Relaxed structures from a DFT study of an N vacancy near the interface of SiO2 on Si3N4

They can include metastable forms and reference structures, such as a clean host or a free molecule. Learned potentials proposed many of the starting structures, and made any amorphous part.

A periodic cell (H11N80O75Si97, charge +1), relaxed in HSE06:
263
Lattice="11.3 0 0 0 11.3 0 0.0291 0.0511 25.4063" pbc="T T T"
O 6.326 10.146 0.117
Si 6.891 8.625 0.213
N 1.824 6.493 0.34
Si 3.238 9.744 0.295
O 10.512 10.585 0.328
O 9.007 5.927 0.374
N 10.742 7.881 0.428
Si 9.671 2.259 0.7
O 5.011 5.931 0.791
N 4.218 8.38 0.788
N 1.703 9.281 0.88
O 11.117 2.962 0.955
Si 1.184 2.035 1.065
Si 6.144 4.81 1.085
N 3.808 11.155 1.079
N 8.332 3.099 1.285
Si 3.507 3.844 1.315
Si 5.542 10.915 1.264
Si 10.036 6.63 1.4
N 6.303 1.04 1.607
O 2.586 2.557 1.684
N 5.114 3.521 1.72
N 6.657 7.967 1.804
N 9.306 0.885 1.854
Si 10.652 11.129 1.882
N 11.234 5.523 1.987
Si 1.553 6.149 1.956
Si 7.808 1.601 2.069
N 0.705 0.891 2.219
N 2.748 4.983 2.326
Si 5.062 8.421 2.342
N 7.137 5.287 2.429
Si 1.338 9.202 2.573
Si 5.552 2.161 2.704
Si 8.066 3.898 2.791
N 5.236 10.056 2.782
Si 7.427 6.931 2.928
N 9.181 7.115 2.891
H 10.31 9.064 2.946
N 11.02 9.785 2.872
Si 3.792 11.023 2.865
N 1.503 7.552 3.075
N 7.105 2.551 3.403
Si 11.014 4.619 3.429
H 3.677 6.859 3.424
N 2.421 10.19 3.509
N 4.343 1.265 3.612
N 0.911 3.43 3.725
N 9.529 3.85 3.717
N 4.432 7.486 3.654
Si 0.742 1.704 3.822
Si 2.412 4.243 3.824
H 9.745 1.779 4.104
N 10.529 1.298 4.511
Si 9.693 6.714 4.516
N 11.192 5.987 4.629
N 6.859 7.367 4.561
N 2.43 5.655 4.728
Si 1.367 6.91 4.707
N 2 1.151 4.889
N 3.478 3.531 4.96
Si 3.561 1.871 5.063
H 7.501 2.453 5.141
N 8.495 5.546 5.121
Si 5.268 7.213 5.12
Si 1.935 10.729 5.086
Si 9.101 4.012 5.434
Si 10.38 0.326 5.846
N 9.305 7.781 5.829
N 0.41 10.444 5.751
N 8.132 2.7 5.918
Si 3.33 4.974 5.942
Si 7.824 6.841 5.895
N 4.865 5.697 6.009
H 5.583 10.722 6.126
N 1.881 7.665 6.208
N 3.065 10.139 6.26
N 9.015 10.693 6.292
H 10.935 4.944 6.364
N 5.089 8.302 6.501
N 4.205 1.533 6.642
N 10.252 4.251 6.646
Si 3.374 8.505 6.773
Si 4.365 11.115 6.831
Si 9.367 9.084 6.874
N 10.82 0.835 7.412
N 2.325 5.094 7.39
Si 5.809 5.276 7.387
N 7.024 6.552 7.36
Si 7.478 2.49 7.469
N 6.069 3.551 7.527
Si 0.475 10.658 7.463
Si 1.865 6.743 7.726
N 7.748 9.161 7.713
Si 8.05 10.887 7.726
N 6.86 0.844 7.788
Si 6.365 8.14 7.768
Si 4.693 2.558 8.019
N 10.82 9.297 7.957
Si 10.268 3.794 8.255
N 3.201 7.653 8.292
N 1.685 0.245 8.407
N 0.58 3.13 8.404
N 8.899 2.747 8.502
N 4.351 10.793 8.534
Si 0.53 1.478 8.573
Si 1.995 4.002 8.675
N 4.929 5.489 8.84
N 3.258 2.931 8.948
N 0.613 6.936 8.926
Si 5.733 0.393 9.087
N 8.861 11.201 9.233
Si 0.281 8.579 9.278
Si 4.332 6.986 9.395
N 5.662 8.093 9.354
Si 2.839 10.832 9.467
Si 9.278 1.534 9.631
N 5.316 1.934 9.572
N 10.233 4.86 9.598
H 5.38 4.979 9.591
N 1.76 9.491 9.872
H 9.324 5.078 9.977
N 10.978 1.327 10.132
N 1.737 4.852 10.151
Si 0.267 5.747 10.195
N 6.425 10.646 10.204
Si 3.852 2.232 10.445
Si 5.777 9.143 10.659
Si 7.955 11.176 10.677
N 3.366 0.555 10.889
N 10.875 8.717 10.857
N 8.264 1.588 10.998
N 3.872 6.561 11.012
H 8.773 7.089 11.051
Si 2.97 5.057 11.3
Si 1.124 9.247 11.422
N 4.257 9.295 11.51
Si 11.159 0.699 11.64
N 3.664 3.472 11.686
N 11.179 6.304 11.827
Si 9.953 7.576 11.782
O 6.764 8.753 11.906
Si 3.699 7.8 12.226
N 0.776 10.743 12.24
Si 4.096 10.887 12.21
N 8.346 10.796 12.321
N 1.984 8.109 12.408
Si 8.605 1.211 12.609
O 2.263 5.46 12.718
N 10.294 1.535 12.825
Si 1.174 6.641 12.916
N 5.668 11.166 12.907
O 5.327 4.855 13.05
Si 6.977 9.984 12.975
Si 4.265 3.643 13.346
N 9.515 8.178 13.332
O 3.061 10.961 13.477
O 7.574 1.72 13.732
N 4.527 7.329 13.736
H 10.218 8.789 13.735
O 5.005 2.288 13.759
O 7.301 6.803 13.758
Si 1.499 10.752 13.817
Si 5.812 6.141 13.915
Si 6.064 1.137 14.001
O 0.885 3.113 14.192
Si 11.136 1.899 14.257
Si 8.21 7.991 14.442
O 0.946 6.857 14.514
O 0.738 0.604 14.602
O 3.268 3.876 14.644
N 7.176 9.415 14.591
O 1.183 9.449 14.676
O 6.005 5.418 15.344
Si 4.071 8.035 15.28
O 10.037 2.171 15.362
Si 1.93 3.37 15.44
Si 1.696 8.059 15.364
O 4.559 9.585 15.36
O 6.05 0.465 15.47
Si 6.037 10.153 15.738
O 8.867 7.806 15.909
O 2.172 1.958 16.248
O 1.169 4.417 16.454
O 4.931 7.35 16.509
Si 5.942 6.098 16.795
O 10.092 5.764 16.894
O 1.167 8.111 16.887
Si 10.073 1.958 16.959
Si 8.969 6.881 17.244
O 8.61 1.412 17.274
O 6.184 9.973 17.346
Si 1.573 0.92 17.401
O 11.265 0.968 17.372
O 7.414 6.405 17.415
O 1.895 10.603 17.425
Si 11.188 4.709 17.46
O 10.348 3.354 17.683
O 5.247 5.019 17.716
Si 1.267 9.228 18.077
O 4.645 2.684 18.364
Si 7.853 1.775 18.645
O 7.201 3.254 18.559
O 9.453 7.588 18.627
O 11.073 9.588 18.592
O 2.212 1.545 18.741
Si 5.705 3.857 18.72
Si 5.776 10.741 18.729
O 4.289 0.07 18.832
O 6.691 0.734 18.889
O 0.384 5.175 18.91
Si 3.773 1.579 19.156
O 2.128 8.487 19.246
Si 9.923 8.885 19.498
O 8.955 1.538 19.787
O 8.557 9.696 19.782
O 6.016 9.806 20.028
O 5.684 4.604 20.144
O 3.841 6.593 20.197
Si 0.68 5.011 20.493
Si 2.516 7.497 20.491
O 3.866 2.115 20.67
O 1.803 3.852 20.654
O 1.307 6.468 20.892
Si 7.38 9.853 20.908
O 10.594 8.794 20.987
Si 4.823 5.617 21.064
Si 8.939 1.002 21.312
O 10.636 4.568 21.335
Si 3.079 3.273 21.473
O 10.236 0.089 21.615
O 7.656 11.317 21.592
O 2.903 8.449 21.748
O 3.945 4.565 21.933
O 5.811 6.511 21.954
O 7.329 8.673 22.012
O 8.948 2.415 22.104
Si 10.841 9.974 22.108
O 1.124 10.261 22.326
Si 10.039 3.558 22.497
O 2.624 2.489 22.782
Si 6.83 7.372 22.86
O 11.281 2.684 23.016
Si 2.193 9.227 22.96
O 8.1 6.45 23.269
O 10.158 9.466 23.478
Si 1.402 2.955 23.689
O 9.358 4.323 23.75
O 1.448 4.632 23.762
O 1.284 8.174 23.796
O 3.692 6.544 23.998
O 3.218 9.862 24.055
N 6.13 7.775 24.373
Si 8.343 5.361 24.453
Si 2.552 5.511 24.576
H 9.589 1.801 24.744
O 1.529 1.899 24.913
O 6.934 4.764 25.029
Si 4.722 7.165 25.12
Si 9.979 9.272 25.068
O 3.366 4.242 25.176
O 8.461 8.885 25.32
Si 1.097 8.008 25.384

A periodic cell (H11N80O75Si97, net moment 1 μB), relaxed in HSE06:
263
Lattice="11.3 0 0 0 11.3 0 0.0291 0.0511 25.4063" pbc="T T T"
O 6.311 10.142 0.135
Si 6.88 8.624 0.237
Si 3.227 9.72 0.302
O 10.513 10.586 0.332
O 9.005 5.909 0.365
N 1.801 6.468 0.351
N 10.727 7.868 0.438
Si 9.644 2.245 0.7
O 5.011 5.914 0.794
N 4.204 8.362 0.806
O 11.098 2.937 0.943
N 1.689 9.262 0.878
Si 1.17 2.018 1.068
Si 6.14 4.789 1.087
N 3.789 11.137 1.085
N 8.316 3.092 1.305
Si 3.494 3.83 1.333
Si 5.521 10.906 1.283
Si 10.019 6.614 1.406
N 6.283 1.031 1.628
O 2.569 2.543 1.692
N 5.102 3.508 1.732
N 9.277 0.867 1.835
N 6.64 7.96 1.818
Si 10.634 11.126 1.89
N 11.211 5.503 2.002
Si 1.531 6.13 1.97
Si 7.79 1.593 2.086
N 0.695 0.876 2.218
N 2.727 4.965 2.338
N 7.126 5.276 2.428
Si 5.045 8.41 2.363
Si 1.316 9.19 2.574
Si 5.533 2.15 2.728
Si 8.049 3.889 2.815
N 5.215 10.047 2.797
Si 7.408 6.918 2.937
N 9.162 7.111 2.884
H 10.285 9.05 2.938
N 10.996 9.768 2.857
Si 3.767 11.012 2.882
N 1.481 7.54 3.076
N 7.088 2.541 3.422
H 3.637 6.862 3.431
Si 10.992 4.611 3.456
N 2.394 10.178 3.512
N 4.32 1.257 3.631
N 0.888 3.419 3.737
N 9.509 3.833 3.747
N 4.41 7.466 3.66
Si 0.723 1.689 3.825
Si 2.39 4.233 3.844
H 9.755 1.9 4.097
N 10.477 1.285 4.436
Si 9.669 6.715 4.512
N 11.171 5.989 4.639
N 6.828 7.366 4.555
N 2.42 5.658 4.728
Si 1.353 6.911 4.719
N 1.972 1.136 4.897
N 3.44 3.517 4.987
Si 3.535 1.855 5.098
N 8.453 5.548 5.08
Si 5.245 7.184 5.128
Si 1.899 10.713 5.095
H 7.454 2.45 5.208
Si 9.05 4.027 5.468
N 0.33 10.418 5.667
Si 10.29 0.318 5.769
N 9.267 7.777 5.815
Si 7.795 6.835 5.885
N 8.092 2.711 5.969
Si 3.313 4.978 5.955
N 4.873 5.652 6.005
N 1.866 7.69 6.204
N 3.074 10.137 6.237
N 8.928 10.69 6.253
H 10.818 5.057 6.416
H 5.557 10.66 6.422
N 5.069 8.265 6.503
N 4.186 1.528 6.675
N 10.15 4.35 6.699
Si 3.366 8.514 6.778
Si 9.297 9.088 6.855
Si 4.283 11.127 6.961
N 10.73 0.862 7.307
N 2.295 5.162 7.368
Si 5.798 5.262 7.415
N 7.014 6.536 7.352
Si 0.351 10.647 7.372
Si 7.482 2.492 7.553
N 6.072 3.537 7.636
Si 1.847 6.787 7.734
N 7.704 9.161 7.699
Si 7.994 10.897 7.731
Si 6.347 8.12 7.768
N 6.809 0.871 7.901
N 10.75 9.283 7.924
N 1.627 0.223 8.128
Si 4.684 2.544 8.075
N 0.589 3.173 8.287
Si 10.255 3.814 8.282
N 3.188 7.683 8.309
Si 0.527 1.506 8.407
N 8.927 2.73 8.536
Si 1.973 4.069 8.636
N 4.217 10.846 8.686
N 4.909 5.522 8.838
N 3.274 3.078 8.874
N 0.593 6.944 8.925
Si 5.671 0.373 9.212
N 8.888 11.166 9.176
Si 0.224 8.594 9.268
Si 4.324 7.009 9.418
N 5.676 8.095 9.358
Si 2.589 10.966 9.408
Si 9.402 1.464 9.601
N 10.248 4.867 9.638
H 5.291 4.963 9.59
N 5.107 1.858 9.696
N 1.675 9.54 9.812
N 11.083 1.278 9.966
H 9.419 4.824 10.211
N 1.756 4.861 10.164
Si 0.287 5.755 10.22
N 6.492 10.633 10.246
Si 3.575 2.291 10.411
N 2.389 1.005 10.642
Si 5.918 9.092 10.694
Si 8.067 11.153 10.667
N 10.898 8.666 10.87
N 8.444 1.54 11.007
N 3.908 6.538 11.039
H 8.829 6.99 11.096
Si 2.983 5.055 11.349
Si 0.642 0.86 11.361
Si 1.171 9.203 11.41
N 4.44 9.219 11.577
N 3.666 3.474 11.705
Si 10.004 7.524 11.797
N 11.241 6.275 11.865
O 6.998 8.691 11.865
N 0.995 10.668 12.209
N 8.647 10.699 12.237
Si 3.806 7.764 12.275
N 2.07 8.08 12.399
Si 4.431 10.724 12.442
Si 9.048 1.104 12.532
N 10.767 1.53 12.61
O 2.309 5.456 12.788
O 5.406 4.839 13.028
Si 1.233 6.656 12.95
Si 7.339 9.882 12.964
N 6.017 11.012 13.012
Si 4.442 3.531 13.293
N 9.625 8.129 13.352
O 5.381 2.256 13.607
H 10.238 8.892 13.624
O 7.978 1.558 13.707
N 4.749 7.353 13.749
O 3.362 10.505 13.675
Si 1.742 10.67 13.728
O 7.452 6.711 13.907
Si 6.425 1.086 13.961
Si 5.933 6.066 13.954
Si 0.166 1.807 14.122
O 1.454 0.838 14.271
O 0.848 3.237 14.427
O 0.978 6.938 14.538
Si 8.387 7.924 14.514
O 3.433 3.629 14.601
N 7.462 9.38 14.602
O 1.069 9.574 14.695
O 10.348 1.449 15.217
Si 4.675 8.278 15.258
O 6.214 0.419 15.439
O 6.074 5.244 15.353
Si 1.523 8.199 15.425
Si 2.09 3.351 15.494
Si 6.168 10.07 15.641
O 3.115 8.236 15.655
O 9.064 7.816 15.978
O 2.211 1.972 16.39
O 5.546 7.445 16.402
O 1.575 4.536 16.516
Si 10.231 1.851 16.771
Si 6.255 6.025 16.75
O 10.477 5.887 16.87
O 0.913 8.23 16.91
O 10.539 3.397 16.99
O 8.721 1.55 17.187
Si 0.144 4.679 17.315
O 7.77 6.138 17.33
Si 9.24 6.839 17.253
O 6.194 9.982 17.289
Si 1.635 0.952 17.549
O 1.931 10.631 17.528
O 0.029 1.029 17.609
O 5.445 5.145 17.794
Si 1.24 9.267 18.122
O 4.709 2.787 18.405
Si 7.972 1.808 18.583
O 7.29 3.277 18.603
O 9.592 7.536 18.684
O 11.098 9.669 18.74
Si 5.861 10.776 18.658
O 4.401 0.158 18.803
O 6.835 0.728 18.779
Si 5.811 3.922 18.763
O 2.307 1.57 18.875
O 0.379 4.811 18.893
Si 3.885 1.641 19.199
O 2.139 8.437 19.206
Si 9.969 8.854 19.563
O 9.054 1.534 19.742
O 8.576 9.624 19.803
O 6.05 9.844 19.977
O 5.753 4.617 20.212
O 3.839 6.547 20.204
Si 2.498 7.442 20.45
Si 0.705 4.893 20.464
O 4.009 2.136 20.73
O 1.871 3.803 20.723
O 1.275 6.399 20.752
Si 7.387 9.854 20.892
Si 4.844 5.618 21.094
O 10.604 8.741 21.063
Si 8.98 0.992 21.266
O 10.664 4.516 21.335
Si 3.159 3.253 21.531
O 7.68 11.332 21.537
O 10.256 0.062 21.608
O 2.842 8.38 21.734
O 3.994 4.565 21.991
O 5.794 6.558 21.973
O 7.303 8.707 22.032
O 8.97 2.391 22.081
Si 10.848 9.957 22.139
O 1.13 10.245 22.359
Si 10.052 3.529 22.499
O 2.67 2.459 22.822
Si 6.825 7.396 22.879
O 11.295 2.66 23.032
Si 2.182 9.176 22.963
O 8.09 6.457 23.273
O 10.144 9.471 23.504
Si 1.421 2.932 23.696
O 9.343 4.314 23.726
O 1.461 4.611 23.759
O 1.261 8.134 23.799
O 3.683 6.538 24.018
O 3.219 9.801 24.055
Si 8.335 5.351 24.445
N 6.125 7.776 24.394
Si 2.549 5.497 24.59
H 9.542 1.811 24.737
O 1.532 1.878 24.921
O 6.928 4.748 25.025
Si 4.719 7.157 25.137
Si 9.97 9.271 25.092
O 3.363 4.23 25.192
O 8.451 8.889 25.349
Si 1.08 7.985 25.391

A periodic cell (H11N80O75Si97, charge -1), relaxed in HSE06:
263
Lattice="11.3 0 0 0 11.3 0 0.0291 0.0511 25.4063" pbc="T T T"
O 6.333 10.143 0.115
Si 6.899 8.623 0.215
N 1.827 6.485 0.343
Si 3.246 9.737 0.297
O 10.519 10.582 0.32
O 9.008 5.936 0.37
N 10.748 7.873 0.42
Si 9.675 2.255 0.697
O 5.021 5.926 0.785
N 4.226 8.374 0.787
O 11.126 2.952 0.934
N 1.71 9.274 0.876
Si 1.191 2.025 1.061
Si 6.153 4.804 1.087
N 3.816 11.149 1.073
N 8.344 3.103 1.288
Si 3.511 3.837 1.316
Si 5.548 10.912 1.265
Si 10.04 6.627 1.405
N 6.31 1.04 1.597
O 2.596 2.545 1.672
N 5.12 3.517 1.713
N 9.305 0.877 1.834
N 6.666 7.962 1.799
Si 10.656 11.127 1.88
N 11.233 5.513 1.986
Si 1.552 6.141 1.962
Si 7.814 1.604 2.068
N 0.709 0.883 2.207
N 2.744 4.97 2.318
Si 5.072 8.416 2.348
N 7.145 5.286 2.423
Si 1.345 9.196 2.575
Si 5.556 2.156 2.704
Si 8.074 3.898 2.802
N 5.245 10.053 2.776
Si 7.434 6.93 2.936
N 9.188 7.124 2.881
N 11.024 9.775 2.855
Si 3.797 11.02 2.869
H 10.312 9.06 2.951
N 1.506 7.545 3.071
N 7.107 2.55 3.394
Si 11.015 4.615 3.442
H 3.667 6.873 3.43
N 2.427 10.185 3.5
N 4.351 1.26 3.604
N 4.442 7.479 3.648
N 0.911 3.419 3.714
N 9.532 3.842 3.728
Si 0.743 1.691 3.827
Si 2.413 4.233 3.826
H 9.761 1.826 4.149
N 10.528 1.269 4.488
Si 9.698 6.719 4.514
N 6.86 7.387 4.55
N 11.196 5.986 4.62
N 2.437 5.648 4.716
Si 1.377 6.905 4.718
N 2.011 1.141 4.868
N 3.484 3.524 4.947
Si 3.567 1.864 5.071
N 8.476 5.56 5.072
Si 5.273 7.21 5.127
Si 1.94 10.719 5.095
H 7.492 2.451 5.159
Si 9.077 4.033 5.454
N 0.419 10.431 5.741
Si 10.386 0.311 5.847
N 9.315 7.777 5.821
N 8.125 2.709 5.923
Si 3.342 4.971 5.94
Si 7.828 6.854 5.888
N 4.883 5.683 5.986
H 5.586 10.721 6.098
N 1.896 7.658 6.203
N 3.086 10.13 6.239
N 9.015 10.679 6.275
H 10.852 5.037 6.428
N 5.095 8.293 6.497
N 4.213 1.526 6.632
N 10.177 4.33 6.685
Si 3.384 8.505 6.782
Si 4.382 11.108 6.831
Si 9.384 9.082 6.881
N 7.027 6.539 7.341
N 10.835 0.837 7.382
N 2.357 5.095 7.378
Si 5.817 5.259 7.384
Si 7.487 2.474 7.494
N 6.07 3.538 7.522
Si 0.478 10.667 7.474
Si 1.877 6.732 7.732
N 7.751 9.142 7.684
Si 8.05 10.878 7.726
N 6.849 0.829 7.78
Si 6.374 8.127 7.776
N 10.838 9.279 7.935
Si 4.695 2.545 8.034
N 0.595 3.15 8.285
Si 10.26 3.777 8.272
N 3.212 7.646 8.289
N 1.689 0.256 8.396
N 8.903 2.715 8.501
N 4.354 10.766 8.517
Si 0.51 1.499 8.591
Si 1.994 3.991 8.658
N 4.933 5.483 8.825
N 3.255 2.921 8.939
N 0.61 6.909 8.899
Si 5.729 0.372 9.105
N 8.872 11.158 9.202
Si 0.291 8.563 9.28
Si 4.339 6.974 9.403
N 5.673 8.072 9.353
Si 2.824 10.811 9.47
Si 9.324 1.486 9.645
N 5.302 1.919 9.57
H 5.351 4.944 9.575
N 10.227 4.858 9.604
N 1.741 9.475 9.867
N 10.961 1.389 10.073
N 1.751 4.851 10.13
H 9.417 4.785 10.2
Si 0.269 5.732 10.194
N 6.447 10.612 10.187
Si 3.816 2.204 10.454
Si 5.786 9.126 10.665
Si 7.991 11.141 10.666
N 10.854 8.673 10.821
N 3.439 0.499 10.857
N 8.258 1.543 10.97
N 3.876 6.545 11.008
H 8.771 7.017 11.044
Si 2.969 5.038 11.301
Si 1.053 9.324 11.445
N 4.266 9.272 11.5
Si 0.464 1.309 11.645
N 3.708 3.48 11.671
Si 9.947 7.549 11.75
N 11.176 6.276 11.826
O 6.77 8.725 11.908
Si 3.672 7.799 12.211
N 0.731 10.756 12.239
Si 4.103 10.865 12.211
N 8.387 10.75 12.298
N 1.968 8.107 12.38
Si 8.733 1.175 12.563
O 2.263 5.458 12.713
N 10.341 1.647 12.761
Si 1.175 6.652 12.902
Si 7.013 9.984 12.945
N 5.69 11.143 12.891
O 5.346 4.861 13.05
Si 4.295 3.629 13.329
N 9.516 8.188 13.292
H 10.088 8.997 13.517
O 3.098 10.964 13.484
O 7.639 1.662 13.678
O 5.074 2.298 13.739
N 4.534 7.332 13.731
Si 1.49 10.799 13.737
O 7.32 6.793 13.782
Si 6.129 1.13 13.946
Si 5.818 6.148 13.909
Si 11.163 1.933 14.182
O 0.817 3.234 14.324
Si 8.236 8.002 14.418
O 0.96 6.881 14.507
O 0.819 0.68 14.593
O 3.296 3.854 14.635
N 7.208 9.418 14.576
O 1.231 9.517 14.696
O 10.046 2.078 15.331
O 6.002 5.42 15.346
Si 1.706 8.109 15.322
Si 4.081 8.051 15.264
O 6.09 0.479 15.439
O 4.595 9.59 15.372
Si 1.954 3.404 15.461
Si 6.074 10.171 15.701
O 8.892 7.814 15.896
O 2.213 2.003 16.293
O 1.278 4.48 16.531
O 4.939 7.361 16.513
Si 5.956 6.117 16.782
Si 10.115 1.944 16.909
O 10.128 5.78 16.896
O 1.197 8.125 16.87
Si 8.993 6.889 17.219
O 8.653 1.418 17.295
O 6.236 10.006 17.326
Si 1.6 0.933 17.391
O 11.294 0.967 17.404
Si 11.233 4.721 17.445
O 7.437 6.412 17.402
O 1.933 10.616 17.446
O 10.399 3.357 17.614
O 5.283 5.045 17.738
Si 1.293 9.235 18.05
O 4.677 2.699 18.373
Si 7.895 1.79 18.648
O 7.236 3.269 18.575
O 9.46 7.596 18.618
O 11.101 9.59 18.59
Si 5.738 3.871 18.72
Si 5.821 10.759 18.701
O 4.333 0.085 18.825
O 2.239 1.537 18.756
O 6.733 0.749 18.913
O 0.355 5.174 18.932
Si 3.799 1.586 19.146
O 2.134 8.483 19.244
Si 9.948 8.887 19.48
O 8.982 1.563 19.812
O 8.589 9.708 19.787
O 6.045 9.812 20.005
O 5.705 4.603 20.158
O 3.849 6.589 20.194
Si 0.68 5.009 20.496
Si 2.521 7.495 20.479
O 3.887 2.121 20.668
O 1.803 3.849 20.662
O 1.32 6.462 20.9
Si 7.399 9.855 20.894
O 10.611 8.792 20.98
Si 4.832 5.616 21.059
Si 8.953 1.002 21.322
O 10.643 4.567 21.356
Si 3.088 3.272 21.465
O 10.25 0.087 21.63
O 7.673 11.313 21.599
O 2.912 8.441 21.746
O 3.949 4.567 21.93
O 5.811 6.515 21.957
O 7.336 8.672 22.001
O 8.956 2.405 22.136
Si 10.853 9.965 22.103
O 1.135 10.254 22.331
Si 10.049 3.553 22.511
O 2.637 2.488 22.778
Si 6.836 7.375 22.855
O 11.294 2.679 23.024
Si 2.203 9.215 22.959
O 8.102 6.445 23.264
O 10.169 9.452 23.473
Si 1.417 2.95 23.69
O 9.368 4.326 23.759
O 1.458 4.627 23.764
O 1.295 8.162 23.795
O 3.699 6.542 24.001
O 3.228 9.851 24.053
N 6.137 7.776 24.369
Si 8.347 5.362 24.456
Si 2.561 5.508 24.581
H 9.58 1.807 24.738
O 1.546 1.889 24.907
O 6.939 4.759 25.025
Si 4.732 7.164 25.121
Si 9.988 9.267 25.065
O 3.377 4.238 25.173
O 8.467 8.886 25.308
Si 1.104 8.001 25.385
